Relaxed structures: Pnma Ni2Ge(101) on C2 BaTi2O5(10-1)

2 cells of Ni2Ge(101) on 1 of BaTi2O5(10-1), with [010] along [010]; the film is strained by +3.5% and −0.9% in the plane and −1.6% along its normal. The learned potential PET-MAD placed the film on the substrate, for up to three pairs of terminations. DFT then relaxed up to 6 Å on each side of the interface, with the rest of the substrate held and the rest of the film rigid, and the same atoms of each slab alone.

The interface (15 Ba, 24 Ge, 48 Ni, 75 O and 30 Ti atoms), relaxed in r2SCAN+rVV10:
192
Lattice="3.9172 0 0 0 17.3775 0 0 0 48" pbc="T T F"
O 0.098 6.058 6.526
O 0.053 0.104 6.799
Ti 1.947 6.056 6.966
O 2.076 15.549 7.659
O 1.993 10.419 7.824
Ti 3.826 16.033 7.942
O 1.986 1.82 8.042
Ti 0.029 1.427 8.06
O 1.995 7.51 8.1
O 1.99 4.814 8.172
Ba 1.979 12.902 8.364
Ti 1.995 9.185 8.96
O 3.883 0.011 9.238
O 0.028 3.038 9.262
O 0.077 14.66 9.435
O 0.035 9.151 9.516
Ti 1.986 3.111 9.629
Ba 0.007 6.177 9.647
O 0.035 11.989 9.766
O 1.975 1.896 10.887
O 2.011 4.546 10.911
O 1.995 10.161 10.869
Ti 0.054 10.58 10.93
Ba 1.947 16.588 10.873
Ti 3.84 13.51 11.038
O 2.032 13.584 11.038
O 1.985 7.373 11.146
O 0.028 11.876 12.327
O 0.022 0.022 12.449
O 0.059 5.683 12.377
Ti 1.871 5.732 12.412
Ti 2.005 8.634 12.458
O 0.038 9.11 12.472
Ba 0.003 2.699 12.602
O 0.051 14.687 12.565
O 1.989 7.284 13.653
Ti 0.032 16.192 13.687
O 1.993 10.225 13.816
O 2.002 4.535 13.933
Ba 1.969 13.223 13.933
O 1.993 16.222 14.051
O 1.989 1.785 14.213
Ti 0.032 10.255 14.18
Ba 0.003 6.37 15.265
O 0.051 11.76 15.302
Ti 2.005 0.435 15.409
O 0.022 9.047 15.417
O 0.038 17.337 15.395
Ti 1.871 3.337 15.455
O 0.059 3.386 15.489
O 0.028 14.571 15.54
O 1.987 1.675 16.78
O 2.018 12.861 16.83
O 1.981 7.199 16.902
Ti 3.829 12.91 16.865
Ti 0.046 15.811 16.911
O 1.997 16.287 16.924
O 2.009 4.486 17.017
Ba 1.961 9.876 17.055
Ti 1.99 5.991 18.14
O 0.03 14.461 18.106
O 0.035 0.025 18.268
Ba 0.01 3.023 18.386
O 0.044 11.712 18.386
O 0.035 6.021 18.504
Ti 1.99 0.055 18.633
O 0.03 8.962 18.666
Ba 1.961 13.547 19.718
O 2.009 1.56 19.755
O 1.997 7.136 19.848
Ti 0.046 7.613 19.861
Ti 3.829 10.514 19.908
O 2.018 10.563 19.942
O 1.981 16.224 19.87
O 1.987 4.371 19.993
O 0.028 8.853 21.232
O 0.059 2.66 21.283
Ti 1.871 2.709 21.317
Ti 2.005 5.611 21.364
O 0.038 6.087 21.377
O 0.022 14.377 21.355
O 0.051 11.664 21.47
Ba 0.003 17.053 21.507
O 1.989 4.261 22.559
Ti 0.032 13.168 22.593
O 1.993 7.202 22.721
O 2.002 1.512 22.839
Ba 1.969 10.2 22.839
O 1.993 13.199 22.957
Ti 0.032 7.232 23.085
O 1.989 16.139 23.119
Ba 0.006 3.381 24.107
O 0.035 8.794 24.058
O 0.035 14.348 24.31
Ti 2.003 14.764 24.314
Ti 1.867 0.282 24.363
O 0.069 0.396 24.42
O 0.027 6.084 24.393
O 0.032 11.648 24.374
Ti 3.882 9.84 25.646
O 1.997 9.888 25.585
O 1.986 16.052 25.64
O 1.978 4.078 25.817
Ti 0.038 12.773 25.808
O 1.992 13.286 25.882
O 2.004 1.324 26.087
Ba 1.977 6.814 26.175
Ti 1.985 2.887 27.041
O 0.028 8.699 27.038
O 0.025 11.396 26.967
Ba 0.018 17.017 27.224
O 0.031 14.236 27.287
O 0.029 2.817 27.528
O 0.024 5.812 27.797
Ti 1.988 14.15 27.789
Ba 1.966 10.225 28.253
Ti 0.028 4.42 28.739
O 1.986 15.741 28.671
O 1.987 3.963 28.751
O 1.987 12.802 28.917
Ni 1.987 15.995 30.613
Ni 1.987 3.822 30.653
Ni 1.988 12.498 30.731
Ge 0.029 17.345 30.794
Ge 0.028 8.521 30.895
Ni 0.029 14.087 31.035
Ni 0.028 5.454 31.154
Ni 1.986 7.34 31.237
Ni 1.987 1.205 31.37
Ge 0.028 2.868 31.47
Ni 1.988 9.866 31.481
Ge 0.029 11.568 31.56
Ge 1.988 14.265 32.334
Ge 1.987 5.373 32.454
Ni 0.029 15.957 32.712
Ni 0.028 7.182 32.922
Ni 0.029 1.157 33.096
Ni 1.987 3.059 33.055
Ni 1.988 11.855 33.088
Ni 0.029 9.838 33.177
Ge 1.988 17.226 33.347
Ge 1.987 8.516 33.452
Ni 0.029 13.557 33.599
Ni 0.029 4.76 33.694
Ni 1.988 15.191 34.517
Ni 1.988 6.465 34.57
Ge 0.029 2.743 34.83
Ge 0.029 11.531 34.805
Ni 1.987 1.454 35.073
Ni 1.988 10.208 35.096
Ni 0.029 16.902 35.1
Ni 0.029 8.233 35.174
Ni 1.987 4.05 35.428
Ni 1.987 12.792 35.44
Ge 0.029 5.889 35.729
Ge 0.029 14.578 35.729
Ge 1.988 8.341 36.553
Ge 1.988 17.03 36.553
Ni 0.029 1.393 36.869
Ni 0.029 10.081 36.869
Ni 0.028 4.06 37.187
Ni 1.986 5.948 37.16
Ni 0.028 12.749 37.187
Ni 1.986 14.636 37.16
Ge 1.987 2.778 37.475
Ge 1.987 11.466 37.475
Ni 0.029 7.663 37.696
Ni 0.029 16.352 37.696
Ni 1.991 0.757 38.592
Ni 1.991 9.446 38.592
Ge 0.029 5.663 38.957
Ge 0.029 14.352 38.957
Ni 0.033 2.533 39.155
Ni 1.988 4.359 39.212
Ni 0.033 11.221 39.155
Ni 1.988 13.048 39.212
Ni 1.987 7.041 39.379
Ni 1.987 15.73 39.379
Ge 0.031 0.137 39.783
Ge 0.031 8.826 39.783
Ge 1.988 2.787 41.027
Ni 0.029 4.336 40.979
Ge 1.988 11.476 41.027
Ni 0.029 13.025 40.979
Ni 1.99 0.125 41.135
Ni 0.027 6.907 41.101
Ni 1.99 8.813 41.135
Ni 0.027 15.596 41.101
Ni 0.028 1.705 41.48
Ge 1.986 5.748 41.511
Ni 0.028 10.394 41.48
Ge 1.986 14.437 41.511

The strained slab of Pnma Ni2Ge(101) alone (24 Ge and 48 Ni atoms), relaxed in r2SCAN+rVV10:
72
Lattice="3.9172 0 0 0 17.3775 0 0 0 24" pbc="T T F"
Ni 1.99 3.788 6.612
Ge 0.031 8.484 6.642
Ni 1.99 12.476 6.612
Ge 0.031 17.172 6.642
Ni 0.031 5.401 7.006
Ni 0.031 14.09 7.006
Ge 0.031 2.743 7.089
Ni 1.99 7.317 7.068
Ge 0.031 11.431 7.089
Ni 1.99 16.005 7.067
Ni 1.99 1.157 7.172
Ni 1.99 9.846 7.172
Ge 1.99 5.344 8.31
Ge 1.99 14.033 8.31
Ni 0.031 7.179 8.734
Ni 0.031 15.868 8.734
Ni 0.031 1.164 8.903
Ni 0.031 9.852 8.903
Ni 1.99 2.99 8.965
Ni 1.99 11.679 8.965
Ge 1.99 8.545 9.216
Ge 1.99 17.234 9.216
Ni 0.031 4.772 9.548
Ni 0.031 13.461 9.548
Ni 1.99 6.505 10.405
Ni 1.99 15.193 10.405
Ge 0.031 2.738 10.648
Ge 0.031 11.427 10.648
Ni 1.989 1.451 10.951
Ni 0.031 8.244 10.981
Ni 1.989 10.14 10.951
Ni 0.031 16.933 10.981
Ni 1.989 4.064 11.276
Ni 1.989 12.752 11.276
Ge 0.031 5.887 11.586
Ge 0.031 14.576 11.586
Ge 1.99 8.339 12.411
Ge 1.99 17.027 12.411
Ni 0.031 1.39 12.726
Ni 0.031 10.079 12.726
Ni 0.03 4.058 13.044
Ni 1.988 5.945 13.017
Ni 0.03 12.746 13.044
Ni 1.988 14.634 13.017
Ge 1.989 2.775 13.333
Ge 1.989 11.464 13.333
Ni 0.031 7.66 13.553
Ni 0.031 16.349 13.553
Ni 1.993 0.754 14.449
Ni 1.993 9.443 14.449
Ge 0.031 5.661 14.814
Ge 0.031 14.35 14.814
Ni 0.035 2.53 15.012
Ni 0.035 11.219 15.012
Ni 1.99 4.357 15.069
Ni 1.99 13.046 15.069
Ni 1.989 7.039 15.236
Ni 1.989 15.727 15.236
Ge 0.033 0.135 15.641
Ge 0.033 8.823 15.641
Ni 0.031 4.334 16.836
Ni 0.031 13.022 16.836
Ge 1.99 2.784 16.884
Ge 1.99 11.473 16.884
Ni 1.992 0.122 16.993
Ni 0.029 6.905 16.958
Ni 1.992 8.811 16.993
Ni 0.029 15.594 16.958
Ni 0.03 1.703 17.337
Ni 0.03 10.391 17.337
Ge 1.988 5.746 17.368
Ge 1.988 14.434 17.368

The interface (15 Ba, 24 Ge, 48 Ni, 75 O and 30 Ti atoms), relaxed in r2SCAN+rVV10:
192
Lattice="3.9172 0 0 0 17.3775 0 0 0 48" pbc="T T F"
O 0.073 0.146 6.563
O 2.093 15.557 7.381
O 1.999 10.411 7.484
Ti 3.818 15.978 7.739
Ti 0.028 1.39 7.809
O 1.991 1.862 7.84
O 1.991 7.493 8.036
Ba 1.997 12.821 8.046
Ti 1.998 9.161 8.648
O 3.871 0.004 9.01
O 0.033 3.143 8.989
O 0.096 14.669 9.119
Ba 0.021 6.356 9.206
O 0.037 9.169 9.277
Ti 1.982 3.021 9.488
O 0.049 11.978 9.502
O 2.007 4.58 10.524
O 1.998 10.141 10.646
Ti 0.074 10.519 10.622
O 1.97 1.849 10.734
Ba 1.938 16.492 10.653
Ti 3.847 13.428 10.814
O 2.047 13.602 10.764
O 1.989 7.333 10.918
O 0.035 11.919 12.04
O 0.065 5.65 12.128
Ti 1.854 5.734 12.115
O 0.014 0.026 12.219
Ti 2.014 8.616 12.202
O 0.042 9.119 12.21
O 0.069 14.714 12.295
Ba 3.914 2.747 12.398
O 1.989 7.284 13.406
Ti 0.032 16.192 13.44
O 1.993 10.225 13.569
O 2.002 4.535 13.686
Ba 1.969 13.223 13.686
O 1.993 16.222 13.804
Ti 0.032 10.255 13.933
O 1.989 1.785 13.967
Ba 0.003 6.37 15.018
O 0.051 11.76 15.055
O 0.038 17.337 15.148
Ti 2.005 0.435 15.162
Ti 1.871 3.337 15.208
O 0.059 3.386 15.242
O 0.022 9.047 15.171
O 0.028 14.571 15.293
O 1.987 1.675 16.533
O 2.018 12.861 16.583
Ti 3.829 12.91 16.618
O 1.981 7.199 16.655
Ti 0.046 15.811 16.664
O 1.997 16.287 16.678
O 2.009 4.486 16.771
Ba 1.961 9.876 16.808
Ti 1.99 5.991 17.893
O 0.03 14.461 17.859
O 0.035 0.025 18.022
Ba 0.01 3.023 18.139
O 0.044 11.712 18.139
O 0.035 6.021 18.257
Ti 1.99 0.055 18.386
O 0.03 8.962 18.419
O 2.009 1.56 19.508
Ba 1.961 13.547 19.471
O 1.997 7.136 19.601
Ti 0.046 7.613 19.615
O 1.981 16.224 19.623
O 1.987 4.371 19.746
Ti 3.829 10.514 19.661
O 2.018 10.563 19.695
O 0.059 2.66 21.036
O 0.028 8.853 20.986
Ti 1.871 2.709 21.071
Ti 2.005 5.611 21.117
O 0.038 6.087 21.13
O 0.022 14.377 21.108
O 0.051 11.664 21.223
Ba 0.003 17.053 21.261
O 1.989 4.261 22.312
Ti 0.032 13.168 22.346
O 1.993 7.202 22.474
O 2.002 1.512 22.592
Ba 1.969 10.2 22.592
O 1.993 13.199 22.71
Ti 0.032 7.232 22.839
O 1.989 16.139 22.872
Ba 0.003 3.324 23.888
O 0.054 8.739 23.915
O 0.018 6.01 24.055
O 0.039 14.321 24.069
Ti 2.006 14.789 24.078
Ti 1.868 0.299 24.151
O 0.071 0.398 24.179
O 0.036 11.575 24.198
O 2.024 9.866 25.402
Ti 3.832 9.927 25.435
O 1.992 16.074 25.392
O 1.977 4.115 25.566
Ba 1.953 6.848 25.637
Ti 0.053 12.825 25.613
O 1.999 13.293 25.65
O 2.009 1.395 25.824
Ti 1.99 2.966 26.827
O 0.032 11.419 26.752
O 0.058 8.699 26.914
O 0.039 14.254 27.025
Ba 0.024 17.109 27.054
O 3.915 5.868 27.222
O 0.038 2.869 27.314
Ti 1.998 14.214 27.57
Ba 1.967 10.383 28.188
Ti 3.837 7.37 28.357
O 1.993 15.839 28.353
O 1.998 4.103 28.543
O 2.024 7.635 28.491
Ti 0.039 4.513 28.586
O 1.998 12.941 28.762
O 0.1 6.033 29.647
Ni 1.998 16.065 30.297
Ni 2.005 3.726 30.45
Ni 2.004 12.813 30.625
Ge 0.041 17.299 30.701
Ge 0.058 9.04 30.838
Ni 0.045 14.425 30.972
Ni 2.022 7.732 31.2
Ni 2.003 1.202 31.316
Ge 0.046 2.783 31.264
Ni 0.037 5.224 31.266
Ni 2.014 10.242 31.505
Ge 0.047 11.89 31.514
Ge 2.006 14.557 32.27
Ge 2 5.64 32.44
Ni 0.058 7.382 32.776
Ni 0.054 16.169 32.785
Ni 2.01 3.252 32.912
Ni 2.005 12.181 33.032
Ni 0.049 1.348 33.08
Ni 0.054 10.096 33.149
Ge 2.01 0.067 33.381
Ge 2.014 8.746 33.368
Ni 0.048 13.799 33.556
Ni 0.044 4.984 33.666
Ni 2.01 6.737 34.544
Ni 2.01 15.395 34.49
Ge 0.05 2.973 34.763
Ge 0.051 11.776 34.767
Ni 2.009 1.714 35.044
Ni 2.01 10.431 35.023
Ni 0.052 8.454 35.094
Ni 0.052 17.137 35.092
Ni 2.007 4.289 35.348
Ni 2.01 13.014 35.409
Ge 0.051 6.119 35.684
Ge 0.051 14.807 35.684
Ge 2.01 8.571 36.509
Ge 2.01 17.259 36.509
Ni 0.051 1.622 36.824
Ni 0.051 10.311 36.824
Ni 0.05 4.29 37.142
Ni 2.008 6.177 37.115
Ni 0.05 12.978 37.142
Ni 2.008 14.866 37.115
Ge 2.009 3.007 37.431
Ge 2.009 11.696 37.431
Ni 0.051 7.892 37.651
Ni 0.051 16.581 37.651
Ni 2.013 0.986 38.547
Ni 2.013 9.675 38.547
Ge 0.051 5.893 38.912
Ge 0.051 14.582 38.912
Ni 0.055 2.762 39.11
Ni 0.055 11.451 39.11
Ni 2.01 4.589 39.167
Ni 2.01 13.278 39.167
Ni 2.009 7.271 39.334
Ni 2.009 15.959 39.334
Ge 0.053 0.366 39.739
Ge 0.053 9.055 39.739
Ni 0.051 4.565 40.934
Ni 0.051 13.254 40.934
Ge 2.01 3.016 40.982
Ge 2.01 11.705 40.982
Ni 2.013 0.354 41.091
Ni 0.049 7.137 41.056
Ni 2.013 9.043 41.091
Ni 0.049 15.825 41.056
Ni 0.051 1.934 41.435
Ni 0.051 10.623 41.435
Ge 2.008 5.977 41.466
Ge 2.008 14.666 41.466

The interface (15 Ba, 24 Ge, 48 Ni, 75 O and 30 Ti atoms), relaxed in r2SCAN+rVV10:
192
Lattice="3.9172 0 0 0 17.3775 0 0 0 50.4" pbc="T T F"
O 0.098 6.058 7.656
O 0.053 0.104 7.929
Ti 1.947 6.056 8.095
O 2.076 15.549 8.789
O 1.993 10.419 8.954
Ti 3.826 16.033 9.072
Ti 0.029 1.427 9.19
O 1.986 1.82 9.171
O 1.995 7.51 9.23
O 1.99 4.814 9.301
Ba 1.979 12.902 9.494
Ti 1.995 9.185 10.09
O 3.883 0.011 10.367
O 0.028 3.038 10.392
O 0.035 9.151 10.646
O 0.077 14.66 10.565
Ti 1.986 3.111 10.759
Ba 0.007 6.177 10.777
O 0.035 11.989 10.896
O 1.975 1.896 12.017
O 2.011 4.546 12.041
O 1.995 10.161 11.998
Ba 1.947 16.588 12.003
Ti 0.054 10.58 12.059
Ti 3.84 13.51 12.168
O 2.032 13.584 12.168
O 1.985 7.373 12.276
O 0.059 5.683 13.507
Ti 1.871 5.732 13.542
O 0.028 11.876 13.456
O 0.022 0.022 13.579
Ti 2.005 8.634 13.588
O 0.038 9.11 13.601
Ba 0.003 2.699 13.731
O 0.051 14.687 13.694
O 1.989 7.284 14.783
Ti 0.032 16.192 14.816
O 1.993 10.225 14.945
O 2.002 4.535 15.063
Ba 1.969 13.223 15.063
O 1.993 16.222 15.181
O 1.989 1.785 15.343
Ti 0.032 10.255 15.31
Ba 0.003 6.37 16.395
O 0.051 11.76 16.432
Ti 2.005 0.435 16.538
O 0.022 9.047 16.547
O 0.038 17.337 16.525
Ti 1.871 3.337 16.584
O 0.059 3.386 16.619
O 0.028 14.571 16.67
O 1.987 1.675 17.909
O 1.981 7.199 18.032
O 2.018 12.861 17.96
Ti 3.829 12.91 17.994
Ti 0.046 15.811 18.041
O 2.009 4.486 18.147
O 1.997 16.287 18.054
Ba 1.961 9.876 18.184
O 0.03 14.461 19.236
Ti 1.99 5.991 19.269
O 0.035 0.025 19.398
Ba 0.01 3.023 19.516
O 0.044 11.712 19.516
O 0.035 6.021 19.634
Ti 1.99 0.055 19.762
O 0.03 8.962 19.796
Ba 1.961 13.547 20.847
O 2.009 1.56 20.885
O 1.997 7.136 20.978
Ti 0.046 7.613 20.991
Ti 3.829 10.514 21.037
O 1.981 16.224 21
O 1.987 4.371 21.122
O 2.018 10.563 21.072
O 0.059 2.66 22.413
Ti 1.871 2.709 22.447
O 0.028 8.853 22.362
Ti 2.005 5.611 22.493
O 0.038 6.087 22.507
O 0.022 14.377 22.485
O 0.051 11.664 22.6
Ba 0.003 17.053 22.637
O 1.989 4.261 23.689
Ti 0.032 13.168 23.722
O 1.993 7.202 23.851
O 2.002 1.512 23.969
Ba 1.969 10.2 23.969
O 1.993 13.199 24.086
Ti 0.032 7.232 24.215
O 1.989 16.139 24.249
O 0.033 8.803 25.163
Ba 0.006 3.406 25.27
O 0.035 14.348 25.442
Ti 2.001 14.775 25.433
Ti 1.868 0.3 25.504
O 0.027 6.096 25.538
O 0.03 11.642 25.463
O 0.07 0.402 25.563
O 1.993 9.883 26.699
Ti 3.889 9.804 26.765
O 1.986 16.051 26.77
Ti 0.035 12.746 26.892
O 1.978 4.084 27.001
O 1.99 13.239 26.996
O 2.001 1.349 27.235
Ba 1.978 6.781 27.37
O 0.026 8.658 28.135
O 0.023 11.384 28.065
Ti 1.985 2.902 28.237
O 0.029 14.188 28.401
Ba 0.017 17.05 28.353
O 0.028 2.833 28.697
Ti 1.988 14.053 28.857
O 0.024 5.719 28.987
Ba 1.968 10.268 29.356
O 1.984 15.727 29.724
O 1.985 3.913 30.017
Ti 0.026 4.359 29.985
O 1.986 12.878 30.142
Ge 1.982 6.84 31.555
Ge 1.984 15.534 31.571
Ge 1.981 1.147 31.935
Ni 1.983 4.372 31.928
Ni 0.022 8.388 32.025
Ni 1.984 13.152 32.036
Ni 0.022 17.199 32.022
Ni 0.022 2.334 32.154
Ni 0.022 11.004 32.326
Ge 1.981 9.774 32.47
Ni 0.024 6.037 32.597
Ni 0.025 14.896 32.673
Ni 1.98 16.724 33.639
Ge 0.022 4.004 33.675
Ni 1.979 7.802 33.718
Ge 0.023 12.827 33.666
Ni 1.98 2.636 33.898
Ni 1.981 11.518 34.095
Ni 0.021 0.902 34.206
Ni 0.021 9.452 34.237
Ni 1.981 5.311 34.355
Ni 1.981 14.155 34.385
Ge 0.021 7.086 34.727
Ge 0.022 15.927 34.753
Ge 1.98 0.999 35.571
Ge 1.98 9.665 35.587
Ni 0.022 2.797 35.789
Ni 0.022 11.459 35.799
Ni 0.021 5.352 36.218
Ni 1.98 7.25 36.188
Ni 0.022 14.068 36.178
Ni 1.98 15.974 36.176
Ge 1.98 4.05 36.431
Ge 1.98 12.75 36.403
Ni 0.021 0.286 36.711
Ni 0.021 8.975 36.711
Ni 1.981 2.049 37.682
Ni 1.981 10.737 37.682
Ge 0.021 6.984 37.965
Ge 0.021 15.672 37.965
Ni 0.021 3.749 38.179
Ni 1.98 5.673 38.174
Ni 0.021 12.438 38.179
Ni 1.98 14.361 38.174
Ni 1.978 8.279 38.543
Ni 1.978 16.968 38.543
Ge 0.021 1.387 38.806
Ge 0.021 10.075 38.806
Ge 1.979 3.832 39.631
Ge 1.979 12.52 39.631
Ni 0.024 5.564 39.909
Ni 0.024 14.252 39.909
Ni 1.978 1.473 40.199
Ni 1.978 10.161 40.199
Ni 0.021 8.356 40.365
Ni 0.021 17.044 40.365
Ge 1.981 6.983 40.639
Ge 1.981 15.671 40.639
Ni 0.02 3.089 40.751
Ni 0.02 11.778 40.751
Ni 1.987 4.932 41.695
Ni 1.987 13.621 41.695
Ni 0.029 6.642 42.132
Ni 0.029 15.331 42.132
Ni 1.981 8.681 42.163
Ni 1.981 17.369 42.163
Ge 0.022 1.191 42.317
Ge 0.022 9.879 42.317
Ni 1.978 2.611 42.409
Ni 1.979 11.299 42.409
Ge 0.028 4.3 42.811
Ge 0.028 12.989 42.811

The strained slab of Pnma Ni2Ge(101) alone (24 Ge and 48 Ni atoms), relaxed in r2SCAN+rVV10:
72
Lattice="3.9172 0 0 0 17.3775 0 0 0 25.6" pbc="T T F"
Ge 1.98 6.684 7.223
Ge 1.98 15.373 7.223
Ge 1.978 1.081 7.564
Ni 0.02 8.369 7.565
Ge 1.978 9.77 7.564
Ni 0.019 17.058 7.565
Ni 0.02 2.28 7.765
Ni 1.98 4.381 7.843
Ni 0.02 10.969 7.765
Ni 1.98 13.07 7.843
Ni 0.021 6.077 8.333
Ni 0.022 14.766 8.333
Ge 0.02 3.988 9.28
Ni 1.978 7.953 9.254
Ge 0.021 12.677 9.28
Ni 1.978 16.642 9.254
Ni 1.979 2.569 9.518
Ni 1.979 11.258 9.518
Ni 0.02 0.819 9.768
Ni 0.02 9.508 9.768
Ni 1.979 5.426 10.089
Ni 1.979 14.114 10.089
Ge 0.02 7.172 10.367
Ge 0.02 15.861 10.367
Ge 1.978 0.97 11.182
Ge 1.978 9.658 11.182
Ni 0.02 2.781 11.374
Ni 0.021 11.47 11.374
Ni 0.02 5.368 11.827
Ni 1.978 7.294 11.802
Ni 0.021 14.056 11.827
Ni 1.978 15.983 11.802
Ge 1.979 4.046 12.036
Ge 1.979 12.735 12.036
Ni 0.02 0.287 12.315
Ni 0.02 8.976 12.315
Ni 1.979 2.05 13.285
Ni 1.979 10.738 13.285
Ge 0.019 6.985 13.568
Ge 0.019 15.673 13.568
Ni 0.019 3.75 13.782
Ni 1.978 5.674 13.778
Ni 0.019 12.439 13.782
Ni 1.978 14.362 13.778
Ni 1.976 8.28 14.146
Ni 1.976 16.969 14.146
Ge 0.019 1.388 14.409
Ge 0.019 10.076 14.409
Ge 1.978 3.833 15.234
Ge 1.978 12.521 15.234
Ni 0.022 5.565 15.512
Ni 0.022 14.254 15.512
Ni 1.977 1.474 15.802
Ni 1.977 10.162 15.802
Ni 0.019 8.357 15.968
Ni 0.019 17.046 15.968
Ge 1.98 6.984 16.242
Ge 1.98 15.673 16.242
Ni 0.018 3.09 16.354
Ni 0.018 11.779 16.354
Ni 1.986 4.933 17.298
Ni 1.986 13.622 17.298
Ni 0.027 6.643 17.735
Ni 0.027 15.332 17.735
Ni 1.979 8.682 17.766
Ni 1.979 17.371 17.766
Ge 0.02 1.192 17.92
Ge 0.02 9.88 17.92
Ni 1.977 2.612 18.012
Ni 1.977 11.301 18.012
Ge 0.026 4.301 18.414
Ge 0.026 12.99 18.414
